Relaxed structures: Pm-3n Mo3Ga(110) on Pbcn AlTaO4(010)

2 cells of Mo3Ga(110) on 3 of AlTaO4(010), with [001] along [001]; the film is strained by −3.8% and −4.1% in the plane and +3.4% along its normal. The learned potential PET-MAD placed the film on the substrate, for up to three pairs of terminations. DFT then relaxed up to 6 Å on each side of the interface, with the rest of the substrate held and the rest of the film rigid, and the same atoms of each slab alone.

The interface (24 Al, 16 Ga, 48 Mo, 96 O and 24 Ta atoms), relaxed in r2SCAN+rVV10:
208
Lattice="0 4.7488 0 -13.3875 0 0 0 0 50.4" pbc="T T F"
O -10.104 2.503 6.997
O -5.641 2.503 6.997
O -1.179 2.503 6.997
O -12.207 4.622 6.996
O -7.744 4.622 6.996
O -3.282 4.622 6.996
Al -8.925 1.188 7.358
Al -4.462 1.188 7.358
Al 0 1.188 7.358
Ta -11.156 3.562 8.178
Ta -6.694 3.562 8.178
Ta -2.231 3.562 8.178
O -9.89 0.291 8.539
O -5.427 0.291 8.539
O -0.965 0.291 8.539
O -12.423 2.085 8.538
O -7.96 2.085 8.538
O -3.498 2.085 8.538
O -10.164 2.721 9.916
O -5.701 2.721 9.916
O -1.238 2.721 9.916
O -12.149 4.404 9.917
O -7.687 4.404 9.917
O -3.224 4.404 9.917
Ta -8.926 1.187 10.218
Ta -4.463 1.187 10.218
Ta -0.001 1.187 10.218
Al -11.157 3.561 11.284
Al -6.694 3.561 11.284
Al -2.232 3.561 11.284
O -10.113 0.355 11.424
O -5.65 0.355 11.424
O -1.188 0.355 11.424
O -12.198 2.018 11.423
O -7.735 2.018 11.423
O -3.273 2.018 11.423
O -10.118 2.737 12.702
O -5.655 2.737 12.702
O -1.193 2.737 12.702
O -12.195 4.386 12.702
O -7.732 4.386 12.702
O -3.27 4.386 12.702
Al -11.156 1.187 12.79
Al -6.694 1.187 12.79
Al -2.231 1.187 12.79
Ta -8.925 3.562 13.953
Ta -4.463 3.562 13.953
Ta 0 3.562 13.953
O -10.146 0.387 14.167
O -5.683 0.387 14.167
O -1.221 0.387 14.167
O -12.167 1.987 14.167
O -7.704 1.987 14.167
O -3.242 1.987 14.167
O -9.935 2.762 15.581
O -5.473 2.762 15.581
O -1.01 2.762 15.581
O -12.377 4.362 15.581
O -7.915 4.362 15.581
O -3.452 4.362 15.581
Ta -11.156 1.187 15.795
Ta -6.694 1.187 15.795
Ta -2.231 1.187 15.795
O -9.964 0.363 17.046
O -5.501 0.363 17.046
O -1.039 0.363 17.046
O -12.349 2.011 17.046
O -7.886 2.011 17.046
O -3.424 2.011 17.046
Al -8.925 3.562 16.958
Al -4.463 3.562 16.958
Al 0 3.562 16.958
O -9.964 2.737 18.331
O -5.501 2.737 18.331
O -1.039 2.737 18.331
O -12.349 4.386 18.331
O -7.886 4.386 18.331
O -3.424 4.386 18.331
Al -8.925 1.187 18.419
Al -4.463 1.187 18.419
Al 0 1.187 18.419
Ta -11.156 3.562 19.583
Ta -6.694 3.562 19.583
Ta -2.231 3.562 19.583
O -9.935 0.387 19.797
O -5.473 0.387 19.797
O -1.01 0.387 19.797
O -12.377 1.987 19.797
O -7.915 1.987 19.797
O -3.452 1.987 19.797
O -10.146 2.762 21.21
O -5.683 2.762 21.21
O -1.221 2.762 21.21
O -12.167 4.362 21.21
O -7.704 4.362 21.21
O -3.242 4.362 21.21
Ta -8.925 1.187 21.424
Ta -4.463 1.187 21.424
Ta 0 1.187 21.424
Al -11.156 3.562 22.588
Al -6.694 3.562 22.588
Al -2.231 3.562 22.588
O -10.118 0.363 22.675
O -5.655 0.363 22.675
O -1.193 0.363 22.675
O -12.195 2.011 22.675
O -7.732 2.011 22.675
O -3.27 2.011 22.675
O -5.664 2.727 23.948
O -1.184 2.747 23.944
O -3.269 4.389 23.944
Al -6.718 1.183 24.049
Al -2.21 1.185 24.035
O -10.106 2.745 24.004
O -12.18 4.395 23.96
O -7.751 4.37 24.004
Al -11.15 1.191 24.089
Ta -4.442 3.522 25.166
Ta -13.375 3.557 25.191
Ta -8.926 3.545 25.282
O -5.692 0.351 25.404
O -1.206 0.391 25.386
O -7.687 1.996 25.449
O -3.221 1.999 25.385
O -10.182 0.36 25.497
O -12.147 2.028 25.453
O -5.337 2.655 26.818
O -0.989 2.779 26.84
O -3.462 4.399 26.803
O -12.493 4.477 26.834
O -9.846 2.645 26.949
Ta -6.631 1.092 27.033
Ta -2.21 1.191 27.039
O -8.02 4.431 26.957
Ta -11.163 1.164 27.146
Al -4.294 3.434 28.089
Al -0.125 3.687 28.173
O -3.175 2.095 28.34
O -7.567 2.232 28.272
O -10.267 0.095 28.408
O -5.648 0.155 28.359
O -1.153 0.379 28.373
O -12.229 2.301 28.362
Al -8.949 3.514 28.363
Mo -11.579 3.605 30.042
Mo -0.078 1.534 30.051
Mo -7.163 1.713 30.202
Mo -5.091 4.397 30.274
Mo -2.683 2.725 30.978
Mo -2.631 0.364 31.079
Mo -9.319 0.348 31.158
Mo -9.31 2.73 31.202
Mo -0.1 3.85 31.635
Mo -11.829 1.435 31.812
Mo -5.167 1.646 31.861
Mo -6.859 3.965 31.856
Ga -0.93 1.531 32.743
Ga -11.07 3.855 32.823
Ga -4.321 3.966 32.839
Ga -7.622 1.561 32.892
Mo -1.768 3.904 33.637
Mo -10.185 1.508 33.745
Mo -3.461 1.577 33.683
Mo -8.501 3.941 33.76
Mo -12.693 0.332 34.595
Mo -5.977 0.381 34.643
Mo -12.693 2.701 34.598
Mo -5.967 2.764 34.634
Mo -8.49 1.542 35.51
Mo -1.797 1.544 35.472
Mo -10.181 3.909 35.506
Mo -3.444 3.922 35.471
Ga -11.001 1.541 36.414
Ga -4.307 1.541 36.414
Ga -7.652 3.917 36.414
Ga -0.958 3.917 36.414
Mo -6.821 1.542 37.322
Mo -0.127 1.542 37.322
Mo -11.834 3.916 37.322
Mo -5.14 3.916 37.322
Mo -9.325 0.353 38.217
Mo -2.631 0.353 38.217
Mo -9.327 2.728 38.217
Mo -2.634 2.728 38.217
Mo -11.834 1.544 39.103
Mo -5.14 1.544 39.103
Mo -6.819 3.917 39.105
Mo -0.126 3.917 39.105
Ga -7.656 1.543 39.99
Ga -0.962 1.543 39.99
Ga -10.995 3.917 39.989
Ga -4.301 3.917 39.989
Mo -10.112 1.542 40.926
Mo -3.419 1.542 40.926
Mo -8.541 3.917 40.928
Mo -1.847 3.917 40.928
Mo -12.673 0.354 41.725
Mo -5.979 0.354 41.725
Mo -12.672 2.727 41.725
Mo -5.978 2.727 41.725
Mo -8.401 1.544 42.69
Mo -1.708 1.544 42.69
Mo -10.251 3.912 42.69
Mo -3.558 3.912 42.69
Ga -11.011 1.537 43.526
Ga -4.317 1.537 43.526
Ga -7.641 3.917 43.525
Ga -0.947 3.917 43.525

The strained slab of Pm-3n Mo3Ga(110) alone (16 Ga and 48 Mo atoms), relaxed in r2SCAN+rVV10:
64
Lattice="0 4.7488 0 -13.3875 0 0 0 0 26.88" pbc="T T F"
Mo -7.045 1.496 6.735
Mo -0.351 1.492 6.735
Mo -11.907 3.866 6.735
Mo -5.212 3.863 6.735
Mo -9.471 0.299 7.69
Mo -2.777 0.298 7.69
Mo -9.479 2.673 7.69
Mo -2.785 2.672 7.69
Mo -11.992 1.487 8.336
Mo -5.299 1.487 8.336
Mo -6.958 3.862 8.337
Mo -0.264 3.861 8.338
Ga -7.773 1.488 9.396
Ga -1.08 1.488 9.396
Ga -11.176 3.862 9.396
Ga -4.483 3.861 9.396
Mo -10.331 1.487 10.272
Mo -3.637 1.486 10.272
Mo -8.62 3.861 10.272
Mo -1.926 3.861 10.273
Mo -12.822 0.299 11.175
Mo -6.128 0.299 11.175
Mo -12.822 2.674 11.175
Mo -6.128 2.674 11.176
Mo -8.645 1.487 12.053
Mo -1.951 1.487 12.053
Mo -10.305 3.861 12.053
Mo -3.611 3.861 12.053
Ga -11.149 1.486 12.973
Ga -4.456 1.486 12.973
Ga -7.8 3.862 12.972
Ga -1.107 3.862 12.972
Mo -6.969 1.487 13.881
Mo -0.275 1.487 13.881
Mo -11.982 3.861 13.88
Mo -5.289 3.861 13.88
Mo -9.473 0.299 14.775
Mo -2.779 0.299 14.775
Mo -9.476 2.673 14.775
Mo -2.782 2.673 14.775
Mo -11.982 1.489 15.661
Mo -5.288 1.489 15.661
Mo -6.968 3.862 15.663
Mo -0.274 3.862 15.663
Ga -7.804 1.488 16.549
Ga -1.111 1.488 16.549
Ga -11.143 3.863 16.547
Ga -4.449 3.863 16.547
Mo -10.261 1.487 17.485
Mo -3.567 1.487 17.485
Mo -8.689 3.862 17.486
Mo -1.995 3.862 17.486
Mo -12.821 0.299 18.284
Mo -6.128 0.299 18.284
Mo -12.82 2.672 18.284
Mo -6.126 2.672 18.284
Mo -8.55 1.489 19.248
Mo -1.856 1.489 19.248
Mo -10.4 3.857 19.248
Mo -3.706 3.857 19.248
Ga -11.159 1.482 20.085
Ga -4.465 1.482 20.085
Ga -7.789 3.862 20.083
Ga -1.095 3.862 20.083

The interface (24 Al, 16 Ga, 48 Mo, 96 O and 24 Ta atoms), relaxed in r2SCAN+rVV10:
208
Lattice="0 4.7488 0 -13.3875 0 0 0 0 50.4" pbc="T T F"
O -10.104 2.503 6.721
O -5.641 2.503 6.721
O -1.179 2.503 6.721
O -12.207 4.622 6.721
O -7.744 4.622 6.721
O -3.282 4.622 6.721
Al -8.925 1.188 7.083
Al -4.462 1.188 7.083
Al 0 1.188 7.083
Ta -11.156 3.562 7.903
Ta -6.694 3.562 7.903
Ta -2.231 3.562 7.903
O -9.89 0.291 8.263
O -5.427 0.291 8.263
O -0.965 0.291 8.263
O -12.423 2.085 8.262
O -7.96 2.085 8.262
O -3.498 2.085 8.262
O -10.164 2.721 9.641
O -5.701 2.721 9.641
O -1.238 2.721 9.641
O -12.149 4.404 9.641
O -7.687 4.404 9.641
O -3.224 4.404 9.641
Ta -8.926 1.187 9.942
Ta -4.463 1.187 9.942
Ta -0.001 1.187 9.942
Al -11.157 3.561 11.009
Al -6.694 3.561 11.009
Al -2.232 3.561 11.009
O -10.113 0.355 11.149
O -5.65 0.355 11.149
O -1.188 0.355 11.149
O -12.198 2.018 11.147
O -7.735 2.018 11.147
O -3.273 2.018 11.147
O -10.118 2.737 12.427
O -5.655 2.737 12.427
O -1.193 2.737 12.427
O -12.195 4.386 12.427
O -7.732 4.386 12.427
O -3.27 4.386 12.427
Al -11.156 1.187 12.514
Al -6.694 1.187 12.514
Al -2.231 1.187 12.514
Ta -8.925 3.562 13.678
Ta -4.463 3.562 13.678
Ta 0 3.562 13.678
O -10.146 0.387 13.892
O -5.683 0.387 13.892
O -1.221 0.387 13.892
O -12.167 1.987 13.892
O -7.704 1.987 13.892
O -3.242 1.987 13.892
O -9.935 2.762 15.305
O -5.473 2.762 15.305
O -1.01 2.762 15.305
O -12.377 4.362 15.305
O -7.915 4.362 15.305
O -3.452 4.362 15.305
Ta -11.156 1.187 15.519
Ta -6.694 1.187 15.519
Ta -2.231 1.187 15.519
Al -8.925 3.562 16.683
Al -4.463 3.562 16.683
Al 0 3.562 16.683
O -9.964 0.363 16.77
O -5.501 0.363 16.77
O -1.039 0.363 16.77
O -12.349 2.011 16.77
O -7.886 2.011 16.77
O -3.424 2.011 16.77
Al -8.925 1.187 18.144
Al -4.463 1.187 18.144
Al 0 1.187 18.144
O -9.964 2.737 18.056
O -5.501 2.737 18.056
O -1.039 2.737 18.056
O -12.349 4.386 18.056
O -7.886 4.386 18.056
O -3.424 4.386 18.056
Ta -11.156 3.562 19.307
Ta -6.694 3.562 19.307
Ta -2.231 3.562 19.307
O -9.935 0.387 19.521
O -5.473 0.387 19.521
O -1.01 0.387 19.521
O -12.377 1.987 19.521
O -7.915 1.987 19.521
O -3.452 1.987 19.521
O -10.146 2.762 20.935
O -5.683 2.762 20.935
O -1.221 2.762 20.935
O -12.167 4.362 20.935
O -7.704 4.362 20.935
O -3.242 4.362 20.935
Ta -8.925 1.187 21.149
Ta -4.463 1.187 21.149
Ta 0 1.187 21.149
Al -11.156 3.562 22.312
Al -6.694 3.562 22.312
Al -2.231 3.562 22.312
O -10.118 0.363 22.4
O -5.655 0.363 22.4
O -1.193 0.363 22.4
O -12.195 2.011 22.4
O -7.732 2.011 22.4
O -3.27 2.011 22.4
O -10.117 2.742 23.699
O -5.66 2.749 23.697
O -1.178 2.724 23.676
O -12.183 4.378 23.697
O -7.746 4.396 23.689
O -3.277 4.371 23.699
Al -11.137 1.181 23.785
Al -6.686 1.19 23.793
Al -2.255 1.179 23.756
Ta 0 3.535 24.916
Ta -8.899 3.551 24.942
Ta -4.457 3.528 24.972
O -1.197 0.357 25.091
O -7.714 2.021 25.14
O -3.228 1.994 25.118
O -10.172 0.378 25.199
O -5.702 0.389 25.165
O -12.157 1.968 25.169
O -0.904 2.669 26.545
O -9.93 2.708 26.587
O -5.411 2.759 26.646
O -12.409 4.37 26.623
O -8.001 4.435 26.61
O -3.528 4.423 26.582
Ta -2.156 1.08 26.745
Ta -11.188 1.181 26.783
Ta -6.658 1.191 26.831
O -3.182 2.152 27.887
Al -8.928 3.528 27.903
Al -0.038 3.504 27.906
O -1.133 0.167 28.004
O -7.739 2.179 27.975
Al -4.444 3.635 28.027
O -10.17 0.198 28.147
O -5.716 0.336 28.213
O -12.239 2.106 28.189
Ga -9.474 1.552 29.608
Ga -3.006 1.378 29.684
Mo -12.371 1.73 30.315
Mo -10.236 3.885 30.318
Mo -5.634 1.062 30.353
Mo -3.665 3.779 30.579
Mo -8.036 0.247 31.433
Mo -1.281 0.211 31.397
Mo -1.311 2.576 31.394
Mo -7.949 2.615 31.454
Mo -12.188 3.821 31.975
Mo -10.584 1.495 32.07
Mo -3.901 1.358 32.18
Mo -5.52 3.723 32.151
Ga -12.995 1.432 33.115
Ga -9.745 3.815 33.094
Ga -6.324 1.358 33.159
Ga -2.996 3.757 33.157
Mo -8.88 1.423 34.004
Mo -2.161 1.391 34.02
Mo -7.177 3.754 34.026
Mo -0.44 3.796 34.002
Mo -11.358 0.236 34.901
Mo -4.66 0.199 34.916
Mo -11.354 2.609 34.9
Mo -4.664 2.574 34.923
Mo -7.171 1.406 35.797
Mo -0.477 1.406 35.797
Mo -8.846 3.777 35.798
Mo -2.152 3.777 35.798
Ga -9.683 1.404 36.706
Ga -2.989 1.404 36.706
Ga -13.028 3.78 36.705
Ga -6.334 3.78 36.705
Mo -12.196 1.405 37.614
Mo -5.502 1.405 37.614
Mo -10.516 3.779 37.614
Mo -3.822 3.779 37.614
Mo -8.011 0.218 38.49
Mo -1.318 0.218 38.49
Mo -8.013 2.589 38.49
Mo -1.319 2.589 38.49
Mo -10.507 1.407 39.403
Mo -3.814 1.407 39.403
Mo -12.195 3.779 39.382
Mo -5.502 3.779 39.382
Ga -13.051 1.405 40.26
Ga -6.358 1.405 40.26
Ga -9.681 3.781 40.262
Ga -2.987 3.781 40.262
Mo -7.223 3.778 41.221
Mo -0.529 3.778 41.221
Mo -8.835 1.404 41.303
Mo -2.141 1.404 41.303
Mo -11.382 0.208 41.99
Mo -4.688 0.208 41.99
Mo -11.377 2.602 41.988
Mo -4.684 2.602 41.988
Mo -7.044 1.398 42.932
Mo -0.35 1.398 42.932
Mo -8.905 3.772 42.913
Mo -2.211 3.772 42.913
Ga -13.026 3.772 43.839
Ga -6.332 3.772 43.839

The strained slab of Pm-3n Mo3Ga(110) alone (16 Ga and 48 Mo atoms), relaxed in r2SCAN+rVV10:
64
Lattice="0 4.7488 0 -13.3875 0 0 0 0 28" pbc="T T F"
Ga -9.556 1.178 6.854
Ga -2.862 1.178 6.854
Mo -12.108 1.176 7.741
Mo -5.415 1.176 7.741
Mo -10.322 3.553 7.706
Mo -3.628 3.553 7.706
Mo -7.952 0.009 8.696
Mo -1.258 0.009 8.696
Mo -7.952 2.346 8.696
Mo -1.258 2.346 8.696
Mo -12.106 3.552 9.348
Mo -5.412 3.552 9.348
Mo -10.477 1.177 9.462
Mo -3.783 1.177 9.462
Ga -12.935 1.177 10.422
Ga -6.241 1.177 10.422
Ga -9.629 3.552 10.414
Ga -2.935 3.552 10.414
Mo -8.766 1.177 11.322
Mo -2.072 1.177 11.322
Mo -7.059 3.552 11.312
Mo -0.365 3.552 11.312
Mo -11.261 2.364 12.205
Mo -4.568 2.364 12.205
Mo -11.262 4.739 12.205
Mo -4.568 4.739 12.205
Mo -7.073 1.18 13.091
Mo -0.379 1.18 13.091
Mo -8.748 3.55 13.093
Mo -2.054 3.55 13.093
Ga -9.585 1.177 14
Ga -2.891 1.177 14
Ga -12.929 3.553 14
Ga -6.236 3.553 14
Mo -12.098 1.179 14.909
Mo -5.404 1.179 14.909
Mo -10.418 3.552 14.908
Mo -3.724 3.552 14.908
Mo -7.915 2.362 15.785
Mo -1.221 2.362 15.785
Mo -7.913 4.74 15.784
Mo -1.219 4.74 15.784
Mo -10.409 1.18 16.697
Mo -3.715 1.18 16.697
Mo -12.097 3.552 16.676
Mo -5.403 3.552 16.676
Ga -12.953 1.178 17.555
Ga -6.259 1.178 17.555
Ga -9.583 3.554 17.556
Ga -2.889 3.554 17.556
Mo -7.124 3.551 18.515
Mo -0.43 3.551 18.515
Mo -8.737 1.178 18.597
Mo -2.043 1.178 18.597
Mo -11.279 2.376 19.282
Mo -4.585 2.376 19.282
Mo -11.283 4.729 19.284
Mo -4.589 4.729 19.284
Mo -6.946 1.171 20.227
Mo -0.252 1.171 20.227
Mo -8.806 3.545 20.207
Mo -2.113 3.545 20.207
Ga -12.927 3.545 21.133
Ga -6.234 3.545 21.133

The interface (24 Al, 16 Ga, 48 Mo, 96 O and 24 Ta atoms), relaxed in r2SCAN+rVV10:
208
Lattice="0 4.7488 0 -13.3875 0 0 0 0 50.4" pbc="T T F"
O -10.104 2.503 6.958
O -5.641 2.503 6.958
O -1.179 2.503 6.958
O -12.207 4.622 6.957
O -7.744 4.622 6.957
O -3.282 4.622 6.957
Al -8.925 1.188 7.319
Al -4.462 1.188 7.319
Al 0 1.188 7.319
Ta -11.156 3.562 8.139
Ta -6.694 3.562 8.139
Ta -2.231 3.562 8.139
O -9.89 0.291 8.499
O -5.427 0.291 8.499
O -0.965 0.291 8.499
O -12.423 2.085 8.498
O -7.96 2.085 8.498
O -3.498 2.085 8.498
O -10.164 2.721 9.877
O -5.701 2.721 9.877
O -1.238 2.721 9.877
O -12.149 4.404 9.878
O -7.687 4.404 9.878
O -3.224 4.404 9.878
Ta -8.926 1.187 10.179
Ta -4.463 1.187 10.179
Ta -0.001 1.187 10.179
Al -11.157 3.561 11.245
Al -6.694 3.561 11.245
Al -2.232 3.561 11.245
O -10.113 0.355 11.385
O -5.65 0.355 11.385
O -1.188 0.355 11.385
O -12.198 2.018 11.384
O -7.735 2.018 11.384
O -3.273 2.018 11.384
O -10.118 2.737 12.663
O -5.655 2.737 12.663
O -1.193 2.737 12.663
O -12.195 4.386 12.663
O -7.732 4.386 12.663
O -3.27 4.386 12.663
Al -11.156 1.187 12.75
Al -6.694 1.187 12.75
Al -2.231 1.187 12.75
Ta -8.925 3.562 13.914
Ta -4.463 3.562 13.914
Ta 0 3.562 13.914
O -10.146 0.387 14.128
O -5.683 0.387 14.128
O -1.221 0.387 14.128
O -12.167 1.987 14.128
O -7.704 1.987 14.128
O -3.242 1.987 14.128
O -9.935 2.762 15.541
O -5.473 2.762 15.541
O -1.01 2.762 15.541
O -12.377 4.362 15.541
O -7.915 4.362 15.541
O -3.452 4.362 15.541
Ta -11.156 1.187 15.755
Ta -6.694 1.187 15.755
Ta -2.231 1.187 15.755
Al -8.925 3.562 16.919
Al -4.463 3.562 16.919
Al 0 3.562 16.919
O -9.964 0.363 17.007
O -5.501 0.363 17.007
O -1.039 0.363 17.007
O -12.349 2.011 17.007
O -7.886 2.011 17.007
O -3.424 2.011 17.007
O -9.964 2.737 18.292
O -5.501 2.737 18.292
O -1.039 2.737 18.292
O -12.349 4.386 18.292
O -7.886 4.386 18.292
O -3.424 4.386 18.292
Al -8.925 1.187 18.38
Al -4.463 1.187 18.38
Al 0 1.187 18.38
Ta -11.156 3.562 19.544
Ta -6.694 3.562 19.544
Ta -2.231 3.562 19.544
O -9.935 0.387 19.758
O -5.473 0.387 19.758
O -1.01 0.387 19.758
O -12.377 1.987 19.758
O -7.915 1.987 19.758
O -3.452 1.987 19.758
O -10.146 2.762 21.171
O -5.683 2.762 21.171
O -1.221 2.762 21.171
O -12.167 4.362 21.171
O -7.704 4.362 21.171
O -3.242 4.362 21.171
Ta -8.925 1.187 21.385
Ta -4.463 1.187 21.385
Ta 0 1.187 21.385
Al -11.156 3.562 22.549
Al -6.694 3.562 22.549
Al -2.231 3.562 22.549
O -10.118 0.363 22.636
O -5.655 0.363 22.636
O -1.193 0.363 22.636
O -12.195 2.011 22.636
O -7.732 2.011 22.636
O -3.27 2.011 22.636
O -10.119 2.739 23.922
O -5.649 2.743 23.934
O -1.181 2.731 23.913
O -12.193 4.385 23.922
O -7.743 4.392 23.913
O -3.276 4.38 23.934
Al -11.156 1.187 24.032
Al -6.686 1.188 24.018
Al -2.239 1.186 24.018
Ta -13.374 3.533 25.153
Ta -8.938 3.591 25.152
Ta -4.462 3.562 25.188
O -10.164 0.379 25.404
O -5.709 0.361 25.385
O -1.226 0.354 25.379
O -12.148 1.996 25.404
O -7.698 2.021 25.379
O -3.215 2.014 25.385
O -9.915 2.713 26.809
O -0.889 2.666 26.808
O -12.397 4.411 26.81
O -8.034 4.457 26.807
O -5.359 2.66 26.861
O -3.566 4.465 26.861
Ta -2.181 1.139 27.029
Ta -6.743 1.235 27.028
Ta -11.156 1.188 27.102
Al -13.34 3.543 28.1
Al -8.971 3.582 28.099
O -1.199 0.126 28.214
O -7.725 2.249 28.213
Al -4.462 3.562 28.186
O -5.801 0.123 28.299
O -3.123 2.252 28.299
O -10.12 0.235 28.385
O -12.19 2.142 28.385
Ga -12.889 0.041 30.322
Ga -6.128 0.112 30.253
Ga -9.414 2.341 30.323
Ga -2.789 2.272 30.252
Mo -12.088 2.406 30.815
Mo -10.215 4.726 30.816
Mo -5.357 2.469 31.154
Mo -3.56 4.664 31.153
Mo -7.791 1.208 32.04
Mo -1.124 1.176 32.039
Mo -1.128 3.55 32.032
Mo -7.788 3.583 32.032
Mo -10.387 2.39 32.766
Mo -11.916 4.742 32.766
Mo -5.26 0.017 32.861
Mo -3.655 2.368 32.861
Ga -9.492 0.012 33.749
Ga -12.81 2.372 33.749
Ga -6.131 2.386 33.813
Ga -2.784 4.747 33.813
Mo -6.965 0.009 34.685
Mo -0.253 0.002 34.667
Mo -8.662 2.382 34.667
Mo -1.95 2.375 34.684
Mo -11.151 1.192 35.552
Mo -4.457 1.192 35.581
Mo -11.151 3.567 35.553
Mo -4.457 3.567 35.575
Mo -8.642 0.003 36.459
Mo -1.948 0.003 36.459
Mo -6.967 2.382 36.458
Mo -0.273 2.382 36.458
Ga -12.823 0.007 37.366
Ga -6.13 0.007 37.366
Ga -9.479 2.379 37.366
Ga -2.785 2.379 37.366
Mo -10.312 0.006 38.274
Mo -3.618 0.006 38.274
Mo -11.992 2.381 38.274
Mo -5.298 2.381 38.274
Mo -7.803 1.192 39.153
Mo -1.109 1.192 39.153
Mo -7.804 3.566 39.153
Mo -1.111 3.566 39.153
Mo -11.997 0.005 40.044
Mo -5.303 0.005 40.044
Mo -10.305 2.381 40.041
Mo -3.611 2.381 40.041
Ga -9.459 0.006 40.914
Ga -2.766 0.006 40.914
Ga -12.839 2.379 40.916
Ga -6.145 2.379 40.916
Mo -6.975 0.003 41.967
Mo -0.282 0.003 41.967
Mo -8.632 2.379 41.961
Mo -1.938 2.379 41.961
Mo -11.143 1.198 42.627
Mo -4.449 1.198 42.627
Mo -11.156 3.574 42.628
Mo -4.462 3.574 42.628
Mo -6.891 2.351 43.548
Mo -0.197 2.351 43.548
Mo -8.719 4.728 43.55
Mo -2.025 4.728 43.55

The strained slab of Pm-3n Mo3Ga(110) alone (16 Ga and 48 Mo atoms), relaxed in r2SCAN+rVV10:
64
Lattice="0 4.7488 0 -13.3875 0 0 0 0 26.88" pbc="T T F"
Ga -12.813 0.013 6.781
Ga -6.12 0.013 6.781
Ga -9.471 2.387 6.781
Ga -2.777 2.387 6.781
Mo -10.255 0.013 7.574
Mo -3.562 0.013 7.574
Mo -12.029 2.387 7.574
Mo -5.335 2.387 7.574
Mo -7.795 1.2 8.55
Mo -1.101 1.2 8.55
Mo -7.795 3.574 8.549
Mo -1.101 3.574 8.549
Mo -11.929 0.013 9.361
Mo -5.235 0.013 9.361
Mo -10.355 2.387 9.361
Mo -3.661 2.387 9.361
Ga -9.47 0.012 10.314
Ga -2.776 0.012 10.314
Ga -12.814 2.387 10.314
Ga -6.121 2.387 10.314
Mo -6.945 0.013 11.217
Mo -0.251 0.013 11.217
Mo -8.646 2.387 11.216
Mo -1.952 2.387 11.216
Mo -11.142 1.2 12.102
Mo -4.448 1.2 12.102
Mo -11.142 3.574 12.103
Mo -4.448 3.574 12.103
Mo -8.633 0.011 12.995
Mo -1.939 0.011 12.995
Mo -6.957 2.389 12.993
Mo -0.264 2.389 12.993
Ga -12.814 0.014 13.901
Ga -6.12 0.014 13.901
Ga -9.469 2.386 13.902
Ga -2.776 2.386 13.902
Mo -10.303 0.013 14.81
Mo -3.609 0.013 14.81
Mo -11.983 2.388 14.81
Mo -5.289 2.388 14.81
Mo -7.793 1.199 15.688
Mo -1.1 1.199 15.688
Mo -7.795 3.574 15.689
Mo -1.101 3.574 15.689
Mo -11.988 0.013 16.58
Mo -5.294 0.013 16.58
Mo -10.296 2.389 16.577
Mo -3.602 2.389 16.577
Ga -9.45 0.013 17.45
Ga -2.757 0.013 17.45
Ga -12.83 2.387 17.452
Ga -6.136 2.387 17.452
Mo -6.966 0.011 18.502
Mo -0.273 0.011 18.502
Mo -8.623 2.386 18.497
Mo -1.929 2.386 18.497
Mo -11.134 1.205 19.163
Mo -4.44 1.205 19.163
Mo -11.147 3.582 19.163
Mo -4.453 3.582 19.163
Mo -6.882 2.359 20.084
Mo -0.188 2.359 20.084
Mo -8.71 4.735 20.086
Mo -2.016 4.735 20.086
